Relaxed structures from a DFT study of SH on Te's site in free-standing monolayer 2H-MoTe2

They can include metastable forms and reference structures, such as a clean host or a free molecule. Learned potentials proposed many of the starting structures, and made any amorphous part.

A slab (HMo36STe71, charge -1, net moment 2 μB), relaxed in HSE06:
109
Lattice="21.0747 0 0 -10.5374 18.2512 0 0 0 20" pbc="T T F"
Te -0.102 2.168 8.043
Te -5.179 17.165 8.206
Te 3.475 1.992 8.318
Te 7.009 1.998 8.318
Te 10.528 2.024 8.31
Te 14.031 2.031 8.313
Te 17.523 2.049 8.267
Te -1.8 5.144 8.262
Te 1.734 5.091 8.253
Te 5.247 5.053 8.294
Te 8.758 5.06 8.328
Te 12.27 5.075 8.318
Te 15.776 5.091 8.292
Te -3.527 8.139 8.303
Te -0.005 8.136 8.286
Te 3.505 8.099 8.32
Te 7.014 8.103 8.317
Te 10.523 8.118 8.322
Te 14.035 8.122 8.319
Te -5.256 11.147 8.307
Te 5.267 11.142 8.318
Te -1.741 11.151 8.31
Te 1.764 11.151 8.312
Te 8.775 11.158 8.329
Te 12.303 11.165 8.33
Te -6.973 14.173 8.274
Te -3.481 14.169 8.325
Te 0.021 14.183 8.306
Te 3.52 14.189 8.322
Te 7.005 14.181 8.283
Te 10.54 14.2 8.316
Te -1.725 17.221 8.317
Te 1.765 17.23 8.31
Te 5.267 17.235 8.289
Te 8.8 17.244 8.309
Te -8.811 17.253 8.374
Mo -0.091 0.362 10.017
H 1.545 1.243 9.962
Mo -1.745 3.088 10.008
Mo 1.556 3.056 10.019
Mo 10.558 0.003 10.101
Mo 17.545 0.029 10.057
Mo 5.248 3.044 10.08
Mo 8.768 3.018 10.101
Mo 12.274 3.044 10.1
Mo 15.798 3.069 10.077
Mo 3.48 6.044 10.084
Mo -0.015 6.102 10.056
Mo 6.985 6.074 10.101
Mo 10.518 6.088 10.106
Mo 14.035 6.088 10.098
Mo 17.531 6.108 10.079
Mo -5.273 9.132 10.102
Mo -1.752 9.123 10.092
Mo 1.742 9.12 10.094
Mo 5.262 9.112 10.104
Mo 8.764 9.119 10.109
Mo 12.284 9.128 10.107
Mo -3.496 12.135 10.103
Mo -6.981 12.171 10.103
Mo 0.014 12.163 10.102
Mo 3.515 12.154 10.104
Mo 7.004 12.178 10.105
Mo 10.538 12.169 10.104
Mo -8.697 15.11 10.088
Mo -5.24 15.208 10.093
Mo -1.717 15.191 10.101
Mo 1.76 15.204 10.101
Mo 5.283 15.217 10.094
Mo 8.73 15.163 10.088
Mo -6.803 18.125 10.062
Mo -3.512 18.198 10.091
Mo 3.521 18.244 10.091
S -0.127 2.198 11.526
Te -8.842 17.307 11.735
Te 3.409 1.995 11.786
Te 17.596 2.06 11.827
Te -1.771 5.074 11.834
Te 8.832 17.305 11.805
Te 6.987 1.998 11.864
Te 10.529 2.024 11.892
Te 14.056 2.033 11.867
Te 1.699 5.028 11.858
Te 5.228 5.038 11.885
Te 8.752 5.056 11.879
Te 12.278 5.072 11.886
Te 15.796 5.078 11.878
Te -3.516 8.115 11.88
Te -0.007 8.096 11.876
Te 3.493 8.079 11.871
Te 7.009 8.097 11.894
Te 10.524 8.116 11.894
Te 14.041 8.115 11.887
Te -5.255 11.145 11.899
Te -1.739 11.14 11.888
Te 1.761 11.141 11.889
Te 5.265 11.142 11.893
Te 8.776 11.163 11.884
Te 12.305 11.169 11.882
Te -6.98 14.19 11.917
Te -3.488 14.176 11.873
Te 0.021 14.184 11.897
Te 3.526 14.197 11.878
Te 7.013 14.2 11.909
Te 10.541 14.22 11.872
Te -1.734 17.226 11.879
Te 1.774 17.236 11.885
Te 5.298 17.256 11.872
Te -5.207 17.183 11.957

A slab (HMo36STe71, charge -2, net moment 1 μB), relaxed in HSE06:
109
Lattice="21.0747 0 0 -10.5374 18.2512 0 0 0 20" pbc="T T F"
Te -0.169 2.132 8.02
Te -5.176 17.187 8.233
Te 7.061 1.989 8.304
Te 10.546 2.022 8.334
Te 14.025 2.029 8.333
Te 17.49 2.043 8.285
Te -1.802 5.131 8.285
Te 1.756 5.087 8.319
Te 5.256 5.066 8.345
Te 12.274 5.079 8.346
Te 15.772 5.094 8.317
Te -3.522 8.14 8.333
Te 0.001 8.135 8.312
Te 3.51 8.144 8.309
Te 14.036 8.13 8.345
Te -5.255 11.155 8.335
Te -1.741 11.157 8.333
Te 1.762 11.158 8.343
Te 5.269 11.156 8.347
Te -6.967 14.188 8.299
Te -3.48 14.178 8.349
Te 0.02 14.188 8.33
Te 3.514 14.194 8.343
Te 6.996 14.184 8.306
Te 10.538 14.214 8.347
Te -1.721 17.224 8.349
Te 1.763 17.229 8.333
Te 5.251 17.23 8.312
Te 8.769 17.235 8.321
Te 3.474 2.044 8.393
Te 8.769 5.056 8.359
Te 7.013 8.113 8.354
Te 10.522 8.125 8.355
Te 8.777 11.168 8.353
Te 12.304 11.177 8.359
Te -8.818 17.266 8.395
Mo -0.136 0.346 10.033
H 1.474 1.182 9.977
Mo 1.396 2.995 10.033
Mo 19.294 3.061 10.028
Mo 10.569 0.003 10.127
Mo 17.523 0.025 10.078
Mo 5.383 3.019 10.112
Mo 8.794 3.001 10.129
Mo 12.285 3.044 10.127
Mo 15.778 3.068 10.101
Mo -0.036 6.108 10.078
Mo 7.016 6.084 10.131
Mo 10.527 6.089 10.134
Mo 14.037 6.096 10.123
Mo 17.53 6.101 10.101
Mo 3.515 6.162 10.112
Mo -5.272 9.138 10.127
Mo -1.745 9.134 10.116
Mo 1.755 9.125 10.119
Mo 5.245 9.133 10.132
Mo 8.764 9.139 10.137
Mo 12.289 9.138 10.134
Mo -3.494 12.144 10.127
Mo -6.978 12.184 10.129
Mo 0.008 12.172 10.127
Mo 3.515 12.17 10.13
Mo 7.009 12.188 10.132
Mo 10.535 12.179 10.131
Mo -8.69 15.123 10.112
Mo -5.231 15.219 10.118
Mo -1.715 15.19 10.126
Mo 1.759 15.206 10.126
Mo 5.272 15.216 10.119
Mo 8.711 15.17 10.112
Mo -6.807 18.123 10.085
Mo -3.5 18.219 10.118
Mo 3.514 18.244 10.115
S -0.205 2.153 11.593
Te 3.404 2.046 11.755
Te 1.715 5.02 11.836
Te -8.854 17.325 11.753
Te 8.806 17.303 11.834
Te 7.042 1.987 11.937
Te 10.549 2.021 11.923
Te 14.053 2.03 11.897
Te 17.567 2.054 11.851
Te -1.774 5.059 11.852
Te 5.237 5.054 11.894
Te 8.766 5.051 11.906
Te 12.285 5.076 11.912
Te 15.795 5.08 11.901
Te -3.509 8.114 11.897
Te -0.002 8.093 11.896
Te 3.496 8.126 11.935
Te 7.008 8.109 11.915
Te 10.524 8.124 11.916
Te 14.044 8.122 11.913
Te -1.74 11.145 11.914
Te 1.758 11.149 11.909
Te -5.253 11.153 11.922
Te 5.266 11.158 11.918
Te 8.777 11.175 11.915
Te 12.306 11.182 11.905
Te -6.975 14.206 11.941
Te -3.487 14.184 11.899
Te 0.02 14.188 11.924
Te 3.52 14.202 11.908
Te 7.005 14.206 11.937
Te 10.539 14.236 11.89
Te -1.73 17.227 11.9
Te 1.775 17.234 11.914
Te 5.286 17.254 11.896
Te -5.208 17.205 11.98

A slab (HMo36STe71, charge +1), relaxed in rev-vdW-DF2:
109
Lattice="21.2289 0 0 -10.6145 18.3848 0 0 0 20" pbc="T T F"
Te -0.021 2.056 8.08
Te 17.683 2.049 8.243
Te 3.57 2.068 8.215
Te -1.778 5.111 8.243
Te -8.851 17.323 8.215
Te 7.084 2.05 8.28
Te 10.617 2.048 8.29
Te 14.152 2.047 8.281
Te 1.771 5.088 8.254
Te 5.316 5.116 8.275
Te 8.85 5.111 8.291
Te 12.383 5.11 8.291
Te 15.915 5.111 8.271
Te -3.542 8.17 8.283
Te 0 8.171 8.269
Te 3.538 8.163 8.287
Te 7.08 8.173 8.294
Te 10.615 8.171 8.295
Te 14.15 8.171 8.291
Te -5.31 11.231 8.291
Te -1.772 11.235 8.29
Te 1.77 11.233 8.291
Te 5.311 11.233 8.295
Te 8.846 11.231 8.293
Te 12.383 11.229 8.292
Te -7.078 14.289 8.281
Te -3.545 14.302 8.289
Te -0.002 14.301 8.29
Te 3.54 14.299 8.29
Te 7.084 14.303 8.287
Te 10.613 14.287 8.275
Te -5.32 17.371 8.269
Te -1.775 17.368 8.288
Te 1.768 17.367 8.289
Te 5.308 17.363 8.268
Te 8.864 17.371 8.252
Mo 0.029 0.102 10.022
H 1.785 1.01 9.979
Mo -1.7 3.024 10.015
Mo 1.695 2.988 10.022
Mo 3.495 0.025 10.054
Mo 7.055 0.012 10.09
Mo 10.61 0.007 10.099
Mo 14.166 0.005 10.09
Mo 17.712 0.016 10.057
Mo 5.294 3.068 10.082
Mo 8.843 3.069 10.101
Mo 12.389 3.067 10.1
Mo 15.939 3.071 10.079
Mo -0.004 6.102 10.058
Mo 3.532 6.099 10.084
Mo 7.076 6.125 10.101
Mo 10.616 6.129 10.106
Mo 14.158 6.126 10.098
Mo 17.694 6.11 10.08
Mo -1.766 9.179 10.092
Mo 1.765 9.177 10.093
Mo 5.306 9.183 10.103
Mo 8.848 9.192 10.107
Mo 12.384 9.19 10.106
Mo 15.922 9.187 10.101
Mo -3.546 12.257 10.1
Mo -0.002 12.255 10.1
Mo 3.541 12.256 10.102
Mo 7.085 12.262 10.102
Mo 10.616 12.258 10.101
Mo 14.148 12.257 10.101
Mo -5.328 15.334 10.09
Mo -1.777 15.326 10.098
Mo 1.77 15.323 10.099
Mo 5.318 15.332 10.092
Mo 8.869 15.342 10.083
Mo 12.375 15.33 10.081
S -0.034 2.062 11.472
Te 7.062 2.048 11.902
Te 10.617 2.046 11.911
Te 14.175 2.047 11.9
Te 3.501 2.065 11.891
Te 17.752 2.055 11.861
Te -1.749 5.047 11.862
Te 1.739 5.029 11.86
Te 5.298 5.102 11.905
Te 8.845 5.107 11.916
Te 12.39 5.106 11.914
Te 15.935 5.099 11.903
Te -3.531 8.15 11.901
Te -0.001 8.135 11.893
Te 3.527 8.145 11.902
Te 7.075 8.168 11.916
Te 10.616 8.17 11.92
Te 14.157 8.166 11.915
Te -5.309 11.232 11.912
Te -1.771 11.226 11.905
Te 1.767 11.225 11.906
Te 5.31 11.234 11.911
Te 8.847 11.238 11.916
Te 12.383 11.236 11.916
Te -7.088 14.309 11.903
Te -3.552 14.309 11.904
Te -0.003 14.302 11.908
Te 3.547 14.307 11.906
Te 7.094 14.322 11.9
Te 10.614 14.309 11.904
Te -8.884 17.385 11.891
Te -5.35 17.389 11.887
Te -1.784 17.372 11.903
Te 1.777 17.371 11.903
Te 5.339 17.383 11.891
Te 8.898 17.429 11.86

A slab (HMo36STe71, net moment 1 μB), relaxed in rev-vdW-DF2:
109
Lattice="21.2289 0 0 -10.6145 18.3848 0 0 0 20" pbc="T T F"
Te -0.092 2.096 8.041
Te 17.643 2.058 8.225
Te -1.806 5.141 8.225
Te 1.75 5.089 8.226
Te -0.006 8.174 8.25
Te -5.222 17.315 8.172
Te 5.302 17.367 8.249
Te 8.851 17.389 8.226
Te 3.523 2.01 8.267
Te 7.07 2.023 8.273
Te 10.605 2.044 8.27
Te 14.13 2.05 8.266
Te 5.29 5.09 8.258
Te 8.825 5.103 8.283
Te 12.361 5.117 8.276
Te 15.891 5.125 8.252
Te -3.556 8.187 8.266
Te 3.531 8.152 8.277
Te 7.067 8.168 8.277
Te 10.599 8.18 8.277
Te 14.133 8.186 8.276
Te -5.313 11.243 8.27
Te -1.762 11.231 8.271
Te 1.777 11.228 8.273
Te 5.312 11.232 8.277
Te 8.844 11.244 8.277
Te 12.377 11.255 8.283
Te -7.062 14.315 8.273
Te -3.517 14.283 8.278
Te 0.017 14.29 8.266
Te 3.548 14.296 8.273
Te 7.089 14.314 8.276
Te 10.62 14.323 8.258
Te -8.825 17.393 8.267
Te -1.744 17.354 8.278
Te 1.776 17.36 8.27
Mo 17.696 0.021 10.039
Mo -0.051 0.185 10.008
H 1.58 1.131 9.955
Mo 1.584 3.015 10.008
Mo -1.756 3.057 9.993
Mo -0.016 6.113 10.04
Mo -6.884 18.274 10.048
Mo 10.632 0.006 10.083
Mo 14.162 0.005 10.073
Mo 8.835 3.05 10.084
Mo 5.296 3.06 10.067
Mo 12.368 3.07 10.082
Mo 15.908 3.085 10.061
Mo 3.507 6.082 10.068
Mo 7.045 6.122 10.084
Mo 10.595 6.138 10.088
Mo 14.138 6.137 10.079
Mo 17.666 6.13 10.061
Mo -1.769 9.182 10.073
Mo 1.757 9.177 10.075
Mo 5.301 9.184 10.085
Mo 8.835 9.199 10.089
Mo 12.365 9.204 10.088
Mo 15.908 9.203 10.082
Mo -3.534 12.238 10.083
Mo -7.069 12.273 10.084
Mo 0.009 12.252 10.082
Mo 3.546 12.252 10.084
Mo 7.08 12.266 10.085
Mo 10.604 12.287 10.083
Mo -8.848 15.333 10.067
Mo -5.279 15.348 10.075
Mo -1.742 15.305 10.082
Mo 1.778 15.315 10.081
Mo 5.315 15.339 10.075
Mo 8.869 15.371 10.068
Mo -3.547 18.347 10.075
S -0.121 2.113 11.485
Te 3.458 2.013 11.814
Te 17.715 2.067 11.839
Te -1.778 5.073 11.84
Te -8.86 17.448 11.814
Te 7.05 2.023 11.879
Te 10.607 2.043 11.898
Te 14.154 2.052 11.88
Te 1.714 5.029 11.857
Te 5.273 5.079 11.891
Te 8.821 5.1 11.889
Te 12.369 5.114 11.892
Te 15.91 5.113 11.884
Te -0.008 8.137 11.876
Te 3.52 8.136 11.877
Te -3.545 8.165 11.88
Te 7.063 8.164 11.896
Te 10.6 8.179 11.901
Te 14.139 8.18 11.892
Te -5.311 11.241 11.898
Te -1.761 11.22 11.888
Te 1.774 11.22 11.888
Te 5.311 11.233 11.894
Te 8.845 11.25 11.896
Te 12.377 11.26 11.889
Te -7.072 14.332 11.879
Te -3.524 14.288 11.882
Te 0.017 14.29 11.897
Te 3.554 14.303 11.888
Te 7.098 14.333 11.877
Te 10.621 14.343 11.89
Te -1.752 17.357 11.882
Te 1.786 17.364 11.888
Te 5.333 17.388 11.875
Te 8.885 17.45 11.857
Te -5.25 17.331 11.959

A slab (HMo36STe71, charge -1, net moment 2 μB), relaxed in rev-vdW-DF2:
109
Lattice="21.2289 0 0 -10.6145 18.3848 0 0 0 20" pbc="T T F"
Te -0.089 2.165 8.017
Te 17.662 2.061 8.249
Te 1.751 5.123 8.242
Te -1.809 5.169 8.247
Te -5.239 17.313 8.191
Te 3.509 2.015 8.285
Te 7.059 2.021 8.302
Te 10.605 2.043 8.295
Te 14.14 2.049 8.296
Te 5.284 5.096 8.281
Te 8.823 5.101 8.312
Te 12.363 5.115 8.305
Te 15.897 5.128 8.277
Te -3.555 8.201 8.289
Te -0.008 8.195 8.271
Te 3.527 8.167 8.299
Te 7.064 8.168 8.306
Te 10.599 8.179 8.304
Te 14.136 8.186 8.305
Te -5.309 11.243 8.295
Te -1.762 11.242 8.295
Te 1.772 11.239 8.298
Te 5.304 11.231 8.302
Te 8.838 11.24 8.313
Te 12.383 11.249 8.316
Te -7.058 14.301 8.277
Te -3.525 14.289 8.311
Te 0.014 14.297 8.29
Te 3.547 14.301 8.306
Te 7.073 14.296 8.282
Te 10.617 14.295 8.274
Te -8.867 17.379 8.336
Te -1.749 17.357 8.302
Te 1.778 17.363 8.296
Te 5.314 17.366 8.273
Te 8.883 17.366 8.293
Mo -0.065 0.347 10.021
H 1.593 1.202 9.971
Mo -1.736 3.091 10.013
Mo 1.57 3.056 10.023
Mo 10.63 0.008 10.107
Mo 14.167 -0.001 10.097
Mo 17.692 0.027 10.061
Mo 8.832 3.046 10.108
Mo 5.279 3.067 10.088
Mo 12.369 3.066 10.107
Mo 15.923 3.09 10.084
Mo -0.017 6.141 10.06
Mo 3.507 6.103 10.091
Mo 7.039 6.121 10.108
Mo 10.595 6.138 10.114
Mo 14.142 6.135 10.105
Mo 17.664 6.151 10.085
Mo -5.315 9.207 10.109
Mo -1.769 9.195 10.098
Mo 1.753 9.19 10.1
Mo 5.293 9.187 10.111
Mo 8.832 9.189 10.116
Mo 12.368 9.196 10.115
Mo -3.533 12.239 10.109
Mo -7.051 12.277 10.111
Mo 0.006 12.262 10.107
Mo 3.54 12.251 10.11
Mo 7.058 12.269 10.112
Mo 10.607 12.272 10.112
Mo 12.395 15.246 10.093
Mo -5.3 15.347 10.099
Mo -1.742 15.312 10.107
Mo 1.771 15.321 10.107
Mo 5.326 15.335 10.1
Mo 8.848 15.272 10.094
Mo -6.883 18.282 10.067
Mo -3.556 18.339 10.097
S -0.113 2.191 11.554
Te 3.438 2.019 11.83
Te -8.901 17.439 11.783
Te 8.918 17.431 11.83
Te 7.036 2.021 11.895
Te 10.606 2.042 11.922
Te 14.166 2.05 11.898
Te 17.738 2.072 11.856
Te -1.778 5.099 11.86
Te 1.713 5.057 11.878
Te 5.264 5.082 11.912
Te 8.817 5.097 11.911
Te 12.371 5.111 11.915
Te 15.918 5.115 11.907
Te 3.514 8.147 11.903
Te -3.543 8.178 11.908
Te -0.01 8.154 11.902
Te 7.058 8.162 11.92
Te 10.6 8.177 11.928
Te 14.144 8.179 11.916
Te -5.306 11.242 11.926
Te -1.761 11.23 11.915
Te 1.769 11.229 11.915
Te 5.302 11.232 11.923
Te 8.837 11.245 11.916
Te 12.385 11.255 11.911
Te -7.065 14.32 11.926
Te -3.532 14.296 11.899
Te 0.013 14.298 11.924
Te 3.553 14.308 11.906
Te 7.081 14.316 11.924
Te 10.618 14.317 11.927
Te -1.758 17.361 11.906
Te 1.787 17.368 11.913
Te 5.347 17.389 11.899
Te -5.269 17.332 11.983

A slab (HMo36STe71, charge -2, net moment 3 μB), relaxed in rev-vdW-DF2:
109
Lattice="21.2289 0 0 -10.6145 18.3848 0 0 0 20" pbc="T T F"
Te -0.137 2.122 7.998
Te -5.247 17.329 8.213
Te 7.078 2.022 8.3
Te 10.608 2.04 8.319
Te 14.131 2.042 8.315
Te 3.505 2.058 8.348
Te 17.639 2.051 8.27
Te -1.802 5.148 8.271
Te 1.78 5.105 8.302
Te 5.303 5.107 8.302
Te 8.831 5.098 8.342
Te 12.365 5.112 8.333
Te 15.898 5.121 8.304
Te -3.548 8.191 8.315
Te 0 8.182 8.295
Te 3.535 8.184 8.303
Te 7.066 8.173 8.338
Te 10.6 8.18 8.329
Te 14.139 8.185 8.333
Te -5.307 11.243 8.319
Te -1.763 11.238 8.319
Te 1.77 11.236 8.328
Te 5.305 11.237 8.329
Te 8.838 11.244 8.339
Te 12.384 11.253 8.342
Te -7.057 14.309 8.3
Te -3.528 14.291 8.333
Te 0.007 14.296 8.312
Te 3.538 14.299 8.328
Te 7.064 14.296 8.303
Te 10.613 14.304 8.302
Te -8.875 17.385 8.348
Te -1.756 17.36 8.333
Te 1.77 17.358 8.319
Te 5.298 17.359 8.295
Te 8.853 17.355 8.302
Mo -0.104 0.321 10.036
H 1.545 1.152 9.985
Mo 1.44 2.994 10.036
Mo -1.748 3.053 10.032
Mo 10.631 0.005 10.131
Mo 17.674 0.016 10.081
Mo 8.836 3.029 10.133
Mo 5.366 3.084 10.113
Mo 12.373 3.059 10.132
Mo 15.903 3.079 10.108
Mo -0.022 6.135 10.081
Mo 7.055 6.124 10.136
Mo 10.601 6.14 10.14
Mo 14.145 6.133 10.13
Mo 17.669 6.138 10.108
Mo 3.566 6.163 10.116
Mo -5.308 9.205 10.132
Mo -1.764 9.192 10.12
Mo 1.766 9.18 10.123
Mo 5.28 9.197 10.137
Mo 8.84 9.196 10.142
Mo 12.367 9.198 10.14
Mo -3.534 12.24 10.131
Mo -7.05 12.283 10.133
Mo 0 12.265 10.131
Mo 3.538 12.257 10.134
Mo 7.059 12.278 10.137
Mo 10.608 12.278 10.136
Mo -1.746 15.308 10.129
Mo 1.762 15.317 10.13
Mo 5.317 15.33 10.123
Mo 8.83 15.279 10.115
Mo 12.396 15.261 10.113
Mo -5.298 15.355 10.12
Mo -6.896 18.281 10.085
Mo -3.563 18.361 10.12
Mo 3.542 18.381 10.12
S -0.165 2.139 11.615
Te 3.431 2.058 11.805
Te -8.912 17.449 11.805
Te 7.056 2.019 11.945
Te 10.61 2.038 11.947
Te 14.158 2.042 11.927
Te 17.719 2.061 11.877
Te 1.74 5.037 11.859
Te -1.77 5.075 11.877
Te 5.282 5.093 11.942
Te 8.826 5.092 11.932
Te 12.374 5.108 11.937
Te 15.921 5.108 11.928
Te -0.003 8.139 11.921
Te -3.534 8.167 11.927
Te 3.52 8.164 11.949
Te 7.059 8.169 11.94
Te 14.148 8.179 11.937
Te -5.305 11.242 11.947
Te -1.762 11.226 11.937
Te 1.765 11.226 11.931
Te 5.302 11.239 11.945
Te 8.839 11.252 11.939
Te 12.387 11.26 11.932
Te -7.065 14.33 11.945
Te -3.536 14.299 11.922
Te 0.006 14.296 11.949
Te 3.545 14.308 11.931
Te 7.073 14.319 11.949
Te 10.615 14.329 11.942
Te -1.767 17.363 11.922
Te 1.781 17.362 11.937
Te 5.334 17.383 11.921
Te 8.892 17.424 11.859
Te 10.602 8.179 11.953
Te -5.28 17.348 12.002
